Relaxed structures from a DFT study of Cu on Al's site paired with one Al vacancy in CuAl2 (I4/mcm)

They can include metastable forms and reference structures, such as a clean host or a free molecule. Learned potentials proposed many of the starting structures, and made any amorphous part.

A periodic cell (Al62Cu33), relaxed in r2SCAN:
95
Lattice="0 12.0034 0 -12.0034 0 0 -6.0017 6.0017 9.5986" pbc="T T T"
Cu -9.003 3.002 1.196
Cu -2.998 2.998 1.189
Cu -12.016 5.978 1.2
Cu -6.03 6.03 1.192
Cu -9.002 9.002 1.195
Cu -2.997 9.002 1.197
Cu -11.976 11.977 1.195
Cu -5.983 12.024 1.194
Al -4.011 5.007 2.336
Al -2.001 12.991 2.333
Al -11.051 2.034 2.395
Al -5.04 2.073 2.386
Al -12.967 3.933 2.405
Al -6.957 3.979 2.378
Al -9.943 5.066 2.424
Al -2.069 6.932 2.398
Al -8.047 6.968 2.389
Al -11.043 8.029 2.399
Al -5.047 8.042 2.401
Al -12.943 9.944 2.408
Al -6.963 9.972 2.391
Al -9.956 11.035 2.401
Al -3.944 11.05 2.41
Al -8.044 12.96 2.382
Cu -9.003 2.997 3.594
Cu -3.003 2.994 3.592
Cu -12.015 5.992 3.602
Cu -6.006 6.002 3.598
Cu -9.005 9.003 3.598
Cu -3.001 8.996 3.599
Cu -12.005 11.999 3.592
Cu -5.996 12.007 3.593
Al -11.058 3.942 4.782
Al -5.038 3.965 4.79
Al -14.058 5.046 4.801
Al -8.048 5.046 4.804
Al -3.957 6.948 4.791
Al -9.954 6.953 4.795
Al -12.955 8.05 4.802
Al -6.972 8.032 4.78
Al -5.056 9.944 4.811
Al -11.039 9.967 4.803
Al -14.049 11.047 4.788
Al -8.056 11.048 4.792
Al -9.959 12.95 4.802
Al -3.952 12.954 4.798
Al -12.974 14.034 4.813
Al -6.953 14.051 4.79
Cu -11.998 6.005 6
Cu -6.003 5.998 6
Cu -15.005 8.998 5.998
Cu -9.004 8.996 6.001
Cu -12.007 12.004 5.995
Cu -6.013 11.994 5.991
Cu -15.007 15.004 5.995
Cu -9.002 14.998 5.994
Al -15.957 5.033 7.191
Al -9.946 5.048 7.183
Al -14.045 6.958 7.211
Al -5.049 8.036 7.197
Al -11.041 8.075 7.207
Al -6.965 9.934 7.188
Al -12.958 9.98 7.214
Al -15.944 11.068 7.169
Al -8.07 12.934 7.195
Al -14.049 12.97 7.203
Al -11.048 14.044 7.191
Al -5.041 14.031 7.194
Al -6.942 15.946 7.185
Al -12.965 15.973 7.201
Al -8.003 6.989 7.259
Al -10.012 11.009 7.256
Cu -11.985 6.022 8.398
Cu -5.974 5.975 8.398
Cu -15.004 9.004 8.397
Cu -8.999 8.999 8.404
Cu -12.032 12.033 8.4
Cu -6.014 11.98 8.393
Cu -15.004 15.004 8.398
Cu -8.999 15.004 8.396
Al -15.967 6.943 9.596
Al -9.928 6.99 9.596
Al -12.901 8.112 9.596
Al -17.001 9.997 9.596
Cu -11.054 9.989 9.595
Al -8.082 11.014 9.596
Al -14.048 11.06 9.596
Al -9.979 12.947 9.596
Al -15.978 12.967 9.596
Al -6.965 14.027 9.596
Al -12.963 14.071 9.596
Al -17.052 15.933 9.596
Al -11.04 15.974 9.596
Al -8.004 17.047 9.596
Al -14.034 17.056 9.596

A periodic cell (Al62Cu33), relaxed in r2SCAN:
95
Lattice="0 12.0034 0 -12.0034 0 0 -6.0017 6.0017 9.5986" pbc="T T T"
Al -9.953 0.97 0
Al -0.941 2.042 0.006
Al -11.028 3.965 0.013
Cu -5.074 4.011 0.033
Al -7.968 5.086 0.04
Al -4.031 6.927 0.002
Al -9.952 6.969 0.016
Al -0.972 8.037 0
Al -6.992 7.942 0.107
Cu -8.973 3.028 1.197
Cu -2.999 2.982 1.188
Cu -12.003 5.996 1.2
Cu -9.019 9.002 1.204
Cu -3.03 8.971 1.197
Cu -12.006 11.999 1.196
Cu -6.005 12.001 1.194
Al -4.06 5.008 2.284
Al -11.031 2.048 2.393
Al -5.032 2.048 2.378
Al -12.968 3.954 2.397
Al -6.916 4.032 2.354
Al -9.879 5.115 2.4
Cu -7.988 6.925 2.356
Al -2.071 6.926 2.407
Al -5.074 7.969 2.391
Al -11.054 8.053 2.399
Al -6.979 9.934 2.397
Al -12.98 9.957 2.397
Al -3.963 11.028 2.394
Al -9.959 11.06 2.387
Al -2.05 12.949 2.397
Al -8.036 12.976 2.382
Cu -5.971 5.975 3.538
Cu -8.985 3.011 3.59
Cu -2.997 3.002 3.594
Cu -11.992 6 3.595
Cu -9.034 9.019 3.593
Cu -3.011 8.994 3.604
Cu -12.001 12.002 3.596
Cu -6 11.996 3.594
Al -7.003 7.977 4.692
Al -11.04 3.955 4.789
Al -5.032 3.975 4.778
Al -14.047 5.051 4.794
Al -8.017 5.072 4.753
Al -3.963 6.947 4.79
Al -9.944 6.963 4.784
Al -12.958 8.05 4.807
Al -5.083 9.914 4.802
Al -11.041 9.974 4.818
Al -14.042 11.043 4.803
Al -8.054 11.045 4.803
Al -9.956 12.967 4.798
Al -3.952 12.956 4.805
Al -12.961 14.045 4.795
Al -6.944 14.052 4.79
Cu -11.996 6.007 5.996
Cu -5.992 6.001 5.988
Cu -14.996 9.01 6.007
Cu -8.998 9.004 5.995
Cu -12.001 12.01 6.003
Cu -6.006 11.996 5.996
Cu -15.001 15.005 5.996
Cu -8.993 15.01 5.986
Al -15.961 5.041 7.197
Al -9.953 5.044 7.186
Al -14.047 6.963 7.205
Al -8.028 6.961 7.173
Al -5.035 8.046 7.195
Al -11.039 8.058 7.208
Al -6.957 9.949 7.189
Al -12.93 9.986 7.24
Al -15.954 11.058 7.203
Al -8.088 12.919 7.191
Al -14.027 12.971 7.213
Al -11.055 14.039 7.203
Al -5.046 14.05 7.187
Al -12.951 15.959 7.198
Al -6.959 15.964 7.189
Al -10.025 11 7.298
Cu -12.002 6.011 8.398
Cu -6 6.002 8.396
Cu -14.991 9.018 8.403
Cu -8.982 8.968 8.398
Cu -6.006 12.002 8.399
Cu -15.001 15.006 8.398
Cu -9.008 14.991 8.388
Cu -12.027 12.031 8.454
Al -9.949 6.948 9.593
Al -12.887 8.123 9.594
Al -8.069 11.024 9.594
Al -11.076 15.932 9.586
Al -17.057 15.952 9.595
Al -14.049 17.038 9.596
Al -8.046 17.026 9.595

A periodic cell (Al62Cu33), relaxed in r2SCAN:
95
Lattice="0 12.0034 0 -12.0034 0 0 -6.0017 6.0017 9.5986" pbc="T T T"
Al -3.952 0.95 0.003
Al -6.899 2.103 0.014
Al -2.069 5.02 0.001
Al -8.053 5.051 0.003
Al -3.982 6.934 0.002
Al -11.063 9.943 0.009
Cu -8.989 2.997 1.193
Cu -2.978 2.972 1.194
Cu -12.024 5.994 1.2
Cu -6.03 6.025 1.194
Cu -9.019 8.999 1.194
Cu -3.009 8.982 1.2
Cu -12.008 11.987 1.194
Cu -6.006 12.017 1.193
Al -4.003 5 2.303
Al -11.029 2.028 2.39
Al -5.025 2.055 2.377
Al -12.943 3.94 2.393
Al -6.948 3.978 2.378
Al -9.962 5.034 2.386
Al -8.056 6.964 2.403
Al -11.067 8.036 2.395
Al -5.063 8.063 2.393
Al -12.97 9.939 2.395
Al -6.974 9.977 2.39
Al -3.968 11.044 2.386
Al -9.936 11.07 2.365
Al -8.038 12.968 2.397
Al -2.038 12.95 2.403
Al -2.044 6.958 2.456
Cu -8.987 3.005 3.595
Cu -2.99 3.016 3.598
Cu -11.987 5.981 3.598
Cu -5.987 6.012 3.598
Cu -9.021 9.011 3.596
Cu -3.021 9.019 3.598
Cu -11.995 11.985 3.596
Cu -5.998 12.019 3.595
Al -11.043 3.938 4.797
Al -5.028 3.974 4.792
Al -14.012 5.067 4.799
Al -8.039 5.056 4.8
Al -9.973 6.947 4.79
Al -3.936 6.994 4.8
Al -6.975 8.043 4.797
Al -11.014 9.992 4.807
Al -5.064 9.963 4.797
Al -14.059 11.033 4.79
Al -8.042 11.048 4.797
Al -9.958 12.964 4.797
Al -3.947 12.967 4.8
Al -12.963 14.031 4.797
Al -6.951 14.055 4.794
Cu -11.97 5.988 5.997
Cu -5.982 6.01 5.996
Cu -15.018 9.036 5.997
Cu -9.02 9.004 6.002
Cu -12.002 11.986 6.002
Cu -6.012 12.011 5.994
Cu -14.996 15.024 5.996
Cu -8.995 14.994 5.994
Al -14 7.006 7.131
Al -9.955 5.029 7.207
Al -15.942 5.064 7.212
Al -8.043 6.95 7.191
Al -11.054 8.059 7.222
Al -5.044 8.063 7.207
Al -12.947 9.952 7.222
Al -6.973 9.958 7.194
Al -15.977 11.051 7.207
Al -8.072 12.934 7.187
Al -14.056 12.963 7.191
Al -11.048 14.033 7.194
Al -5.042 14.04 7.193
Al -12.943 15.962 7.207
Al -6.967 15.964 7.193
Al -9.992 11.014 7.306
Cu -12.009 6.013 8.394
Cu -5.997 5.992 8.395
Cu -14.993 8.998 8.394
Cu -8.986 8.966 8.404
Cu -12.04 12.02 8.404
Cu -6.019 11.996 8.397
Cu -15.014 15.009 8.395
Cu -9.01 14.987 8.397
Al -15.957 6.958 9.591
Al -6.937 8.038 9.598
Cu -11.056 9.949 9.579
Al -17.039 9.958 9.597
Al -15.976 12.954 9.592
Al -6.977 14.029 9.575
Al -12.968 14.069 9.598
Al -11.048 15.97 9.597
Al -8.052 17.033 9.592
Al -14.048 17.052 9.591
